Relaxed surfaces of SnHgCs2 (I-4c2)

Miller indices refer to the conventional cell with roughly a = 12.2 Å, c = 19.4 Å. A slab's termination, or an adsorbate's site, needn't be the most stable one. Unless it was free, the lattice is the bulk crystal's, which may come from another functional.

A (112) slab (32 Cs, 16 Hg and 16 Sn atoms), relaxed in r2SCAN with the first 22 atoms held:
64
Lattice="13.2349 0 0 0 17.351 0 0 0 29.4833" pbc="T T F"
Cs 1.622 1.012 12.425
Hg 12.759 11.314 12.417
Sn 6.221 10.094 12.468
Cs 4.258 4.338 13.112
Cs 10.828 0 13.166
Sn 5.558 0.406 13.232
Hg 11.92 3.917 13.383
Cs 6.867 13.962 13.83
Cs 0.378 7.664 13.858
Cs 9.461 6.589 14.742
Cs 9.461 10.762 14.742
Cs 2.843 10.855 14.742
Cs 2.843 15.172 14.742
Cs 5.308 7.664 15.625
Cs 12.055 13.962 15.654
Hg 7.001 3.917 16.1
Cs 8.093 0 16.317
Sn 0.129 0.406 16.251
Cs 1.429 4.338 16.372
Sn 12.7 10.094 17.015
Cs 4.064 1.012 17.058
Hg 6.163 11.314 17.066
Cs 1.975 0.952 8.294
Cs 8.959 2.528 8.419
Hg 12.892 4.387 8.608
Cs 4.151 5.539 9.1
Cs 11.054 15.724 9.167
Cs 0.707 8.501 9.489
Sn 5.522 9.178 9.718
Hg 11.736 11.864 9.751
Cs 7.444 12.893 9.778
Cs 9.476 8.59 9.999
Sn 5.223 1.521 10.483
Cs 2.852 12.387 10.474
Hg 12.069 2.4 10.599
Sn 4.658 16.015 10.963
Sn 7.448 17.002 11.048
Hg 11.978 5.709 11.108
Sn 6.482 7.233 11.776
Sn 3.798 8.415 11.978
Hg 10.6 13.451 12.115
Hg 0.159 14.886 12.091
Cs 8.145 3.402 12.437
Cs 10.757 3.324 17.162
Hg 8.293 13.425 17.153
Sn 12.193 7.247 17.536
Sn 1.735 8.247 17.566
Hg 7.557 6.042 18.116
Sn 1.031 15.906 18.4
Sn 11.558 17.042 18.448
Hg 6.815 2.701 18.789
Sn 0.653 1.425 19.033
Cs 2.255 12.057 18.962
Cs 9.24 9.404 19.054
Hg 7.575 15.083 19.443
Hg 5.935 12.598 19.698
Sn 13.143 8.969 19.76
Cs 11.14 13.397 19.837
Cs 4.814 8.507 19.996
Cs 3.614 3.752 20.7
Hg 7.406 4.766 20.771
Cs 4.162 15.933 20.769
Cs 11.26 5.594 20.888
Cs 9.009 0.848 21.15
